Relaxed structures: Fm-3m LiF(100) on I41/amd NbBO4(110)

6 cells of LiF(100) on 2 of NbBO4(110), with [011] along [001]; the film is strained by +4.5% and −2.3% in the plane and −0.6% along its normal. The learned potential PET-MAD placed the film on the substrate, for up to three pairs of terminations. DFT then relaxed up to 6 Å on each side of the interface, with the rest of the substrate held and the rest of the film rigid, and the same atoms of each slab alone.

The interface (16 B, 54 F, 54 Li, 16 Nb and 64 O atoms), relaxed in r2SCAN+rVV10:
204
Lattice="2.9009 4.6517 0 -7.4594 4.6517 0 0 0 50.4" pbc="T T F"
O -1.28 1.044 7.592
O -0.981 3.604 7.582
O -3.56 5.696 7.592
O -3.26 8.256 7.582
B -1.139 2.324 8.336
B -3.419 6.976 8.336
Nb -4.87 4.652 8.56
Nb 0.31 4.652 8.56
O -2.377 2.059 9.198
O 0.086 2.601 9.215
O -4.656 6.711 9.198
O -2.194 7.253 9.215
O -3.474 4.284 9.922
O 1.706 4.284 9.922
O -6.269 5.024 9.916
O -1.089 5.024 9.916
B -0.001 0.001 10.708
Nb -3.73 2.327 10.673
Nb 1.45 2.327 10.673
B -2.28 4.652 10.708
O -0.151 1.22 11.481
O -2.124 3.431 11.476
O -2.43 5.872 11.481
O -4.403 8.082 11.476
O -4.712 3.427 12.093
O 0.468 3.427 12.093
O -5.025 5.877 12.092
O 0.155 5.877 12.092
Nb -1.14 2.326 12.877
B -4.869 4.652 12.877
B 0.311 4.652 12.877
Nb -3.419 6.978 12.877
O -6.043 4.254 13.663
O -0.863 4.254 13.663
O -3.695 5.049 13.663
O 1.485 5.049 13.663
O 0.277 1.928 14.289
O -2.556 2.723 14.289
O -2.003 6.58 14.289
O -4.835 7.375 14.289
Nb 0 0 15.075
B -3.73 2.326 15.075
B 1.45 2.326 15.075
Nb -2.279 4.652 15.075
O -3.889 3.555 15.861
O 1.291 3.555 15.861
O -5.849 5.749 15.861
O -0.669 5.749 15.861
O -0.98 1.097 16.487
O -1.299 3.555 16.487
O -3.259 5.749 16.487
O -3.578 8.207 16.487
B -1.14 2.326 17.273
Nb -4.869 4.652 17.273
Nb 0.311 4.652 17.273
B -3.419 6.978 17.273
O -2.313 1.928 18.058
O 0.034 2.723 18.058
O -4.593 6.58 18.058
O -2.245 7.375 18.058
O -3.453 4.254 18.685
O 1.727 4.254 18.685
O -6.286 5.049 18.685
O -1.105 5.049 18.685
B 0 0 19.471
Nb -3.73 2.326 19.471
Nb 1.45 2.326 19.471
B -2.279 4.652 19.471
O -0.155 1.228 20.247
O -2.126 3.427 20.268
O -2.437 5.884 20.258
O -4.401 8.082 20.26
O -4.714 3.435 20.879
O 0.47 3.413 20.885
O -5.023 5.876 20.876
O 0.15 5.869 20.881
B -4.859 4.656 21.645
Nb -1.137 2.298 21.675
B 0.354 4.644 21.654
Nb -3.435 6.997 21.678
O -3.664 5.047 22.434
O 1.537 5.026 22.4
O -6.03 4.28 22.457
O -0.846 4.257 22.465
O -2.039 6.687 23.117
O -4.815 7.305 23.1
O 0.204 1.988 23.15
O -2.491 2.617 23.153
Nb -2.245 4.678 23.76
Nb -7.382 4.639 23.855
B -3.723 2.349 23.978
B 1.422 2.402 23.983
O 1.41 3.726 24.632
O -3.604 3.637 24.723
O -0.967 5.742 24.767
O -6.054 5.841 24.787
F -3.595 8.194 25.298
Li -4.868 4.502 26.017
Li 0.945 4.198 26.549
F -3.256 5.31 26.804
F -1.955 1.401 26.887
F -0.849 3.832 26.891
Li -1.307 5.739 26.892
Li -3.837 7.085 26.928
Li -2.739 3.339 27.005
Li -0.188 2.102 27.09
F -4.641 2.927 27.052
F -5.77 7.188 27.08
Li -2.174 1.437 28.934
Li -4.721 3.055 28.924
F -2.699 3.402 28.932
Li -3.3 5.33 28.901
F -1.258 5.719 28.919
Li -5.712 6.928 28.937
F -3.768 7.315 28.91
F -0.211 1.854 28.95
Li -0.74 3.855 28.981
F 1.229 4.236 29.031
F -5.254 4.976 28.987
Li -7.166 4.576 29.126
F -2.203 1.494 30.94
F -4.692 3.026 30.925
Li -2.724 3.414 30.923
F -0.758 3.809 30.939
Li -5.196 4.977 30.936
F -3.239 5.358 30.914
Li -1.274 5.754 30.916
F -5.72 6.914 30.946
Li -3.751 7.277 30.945
Li -0.234 1.887 30.953
Li 1.205 4.2 30.955
F -7.171 4.582 30.979
Li -2.203 1.484 32.914
F -0.234 1.871 32.914
Li -4.689 3.034 32.914
F -2.721 3.422 32.914
Li -0.752 3.809 32.914
F 1.216 4.197 32.914
Li -7.175 4.585 32.914
F -5.207 4.973 32.914
Li -3.239 5.36 32.914
F -1.27 5.748 32.914
Li -5.725 6.911 32.914
F -3.757 7.298 32.914
F -2.203 1.484 34.885
Li -0.234 1.871 34.885
F -4.689 3.034 34.885
Li -2.721 3.422 34.885
F -0.752 3.809 34.885
Li 1.216 4.197 34.885
F -7.175 4.585 34.885
Li -5.207 4.973 34.885
F -3.239 5.36 34.885
Li -1.27 5.748 34.885
F -5.725 6.911 34.885
Li -3.757 7.298 34.885
Li -2.203 1.484 36.856
F -0.234 1.871 36.856
Li -4.689 3.034 36.856
F -2.721 3.422 36.856
Li -0.752 3.809 36.856
F 1.216 4.197 36.856
Li -7.175 4.585 36.856
F -5.207 4.973 36.856
Li -3.239 5.36 36.856
F -1.27 5.748 36.856
Li -5.725 6.911 36.856
F -3.757 7.298 36.856
F -2.203 1.484 38.828
Li -0.234 1.871 38.828
F -4.689 3.034 38.828
Li -2.721 3.422 38.828
F -0.752 3.809 38.828
Li 1.216 4.197 38.828
F -7.175 4.585 38.828
Li -5.207 4.973 38.828
F -3.239 5.36 38.828
Li -1.27 5.748 38.828
F -5.725 6.911 38.828
Li -3.757 7.298 38.828
Li -2.196 1.486 40.812
F -0.232 1.872 40.802
Li -4.683 3.037 40.812
F -2.719 3.422 40.802
Li -0.746 3.812 40.812
F 1.218 4.198 40.802
Li -7.169 4.588 40.812
F -5.205 4.973 40.802
Li -3.232 5.363 40.812
F -1.268 5.748 40.802
Li -5.719 6.914 40.812
F -3.755 7.299 40.802
Li -0.232 1.871 42.734
Li -2.718 3.422 42.734
Li 1.219 4.197 42.734
Li -5.205 4.972 42.734
Li -1.268 5.747 42.734
Li -3.754 7.298 42.734
F -2.199 1.485 42.814
F -4.685 3.036 42.814
F -0.748 3.811 42.814
F -7.172 4.586 42.814
F -3.235 5.362 42.814
F -5.721 6.912 42.814

The strained slab of Fm-3m LiF(100) alone (54 F and 54 Li atoms), relaxed in r2SCAN+rVV10:
108
Lattice="2.9009 4.6517 0 -7.4594 4.6517 0 0 0 30.24" pbc="T T F"
F -2.201 1.484 7.207
F -4.688 3.035 7.207
F -0.749 3.81 7.206
F -7.175 4.585 7.207
F -3.236 5.36 7.207
F -5.723 6.909 7.208
Li -0.232 1.869 7.267
Li -2.718 3.422 7.265
Li 1.215 4.2 7.266
Li -5.205 4.97 7.267
Li -1.27 5.749 7.266
Li -3.757 7.297 7.267
Li -2.202 1.484 9.192
F -0.233 1.871 9.204
Li -4.689 3.035 9.194
F -2.719 3.422 9.205
Li -0.752 3.81 9.192
F 1.217 4.198 9.204
Li -7.175 4.585 9.194
F -5.205 4.972 9.205
Li -3.238 5.36 9.194
F -1.268 5.748 9.204
Li -5.725 6.912 9.191
F -3.755 7.298 9.205
F -2.202 1.484 11.177
Li -0.235 1.872 11.177
F -4.688 3.035 11.177
Li -2.721 3.422 11.177
F -0.751 3.81 11.177
Li 1.216 4.197 11.177
F -7.175 4.585 11.176
Li -5.208 4.973 11.177
F -3.238 5.361 11.176
Li -1.27 5.748 11.178
F -5.724 6.911 11.176
Li -3.757 7.298 11.177
Li -2.203 1.484 13.151
F -0.235 1.872 13.151
Li -4.69 3.035 13.151
F -2.721 3.423 13.151
Li -0.753 3.81 13.151
F 1.216 4.198 13.151
Li -7.176 4.585 13.151
F -5.208 4.973 13.151
Li -3.239 5.361 13.151
F -1.271 5.748 13.151
Li -5.726 6.911 13.151
F -3.757 7.299 13.151
F -2.203 1.484 15.122
Li -0.235 1.872 15.122
F -4.69 3.035 15.122
Li -2.721 3.423 15.122
F -0.753 3.81 15.122
Li 1.216 4.198 15.122
F -7.176 4.585 15.122
Li -5.208 4.973 15.122
F -3.239 5.361 15.122
Li -1.271 5.748 15.122
F -5.726 6.911 15.122
Li -3.757 7.299 15.122
Li -2.203 1.484 17.093
F -0.235 1.872 17.093
Li -4.69 3.035 17.093
F -2.721 3.423 17.093
Li -0.753 3.81 17.093
F 1.216 4.198 17.093
Li -7.176 4.585 17.093
F -5.208 4.973 17.093
Li -3.239 5.361 17.093
F -1.271 5.748 17.093
Li -5.726 6.911 17.093
F -3.757 7.299 17.093
F -2.203 1.484 19.065
Li -0.235 1.872 19.065
F -4.69 3.035 19.065
Li -2.721 3.423 19.065
F -0.753 3.81 19.065
Li 1.216 4.198 19.065
F -7.176 4.585 19.065
Li -5.208 4.973 19.065
F -3.239 5.361 19.065
Li -1.271 5.748 19.065
F -5.726 6.911 19.065
Li -3.757 7.299 19.065
Li -2.197 1.487 21.049
F -0.233 1.872 21.039
Li -4.684 3.038 21.049
F -2.719 3.423 21.039
Li -0.747 3.813 21.049
F 1.217 4.198 21.039
Li -7.17 4.588 21.049
F -5.206 4.974 21.039
Li -3.233 5.364 21.049
F -1.269 5.749 21.039
Li -5.72 6.914 21.049
F -3.756 7.3 21.039
Li -0.232 1.872 22.971
Li -2.719 3.422 22.971
Li 1.218 4.198 22.971
Li -5.205 4.973 22.971
Li -1.269 5.748 22.971
Li -3.755 7.299 22.971
F -2.199 1.486 23.051
F -4.686 3.036 23.051
F -0.749 3.812 23.051
F -7.172 4.587 23.051
F -3.235 5.362 23.051
F -5.722 6.913 23.051
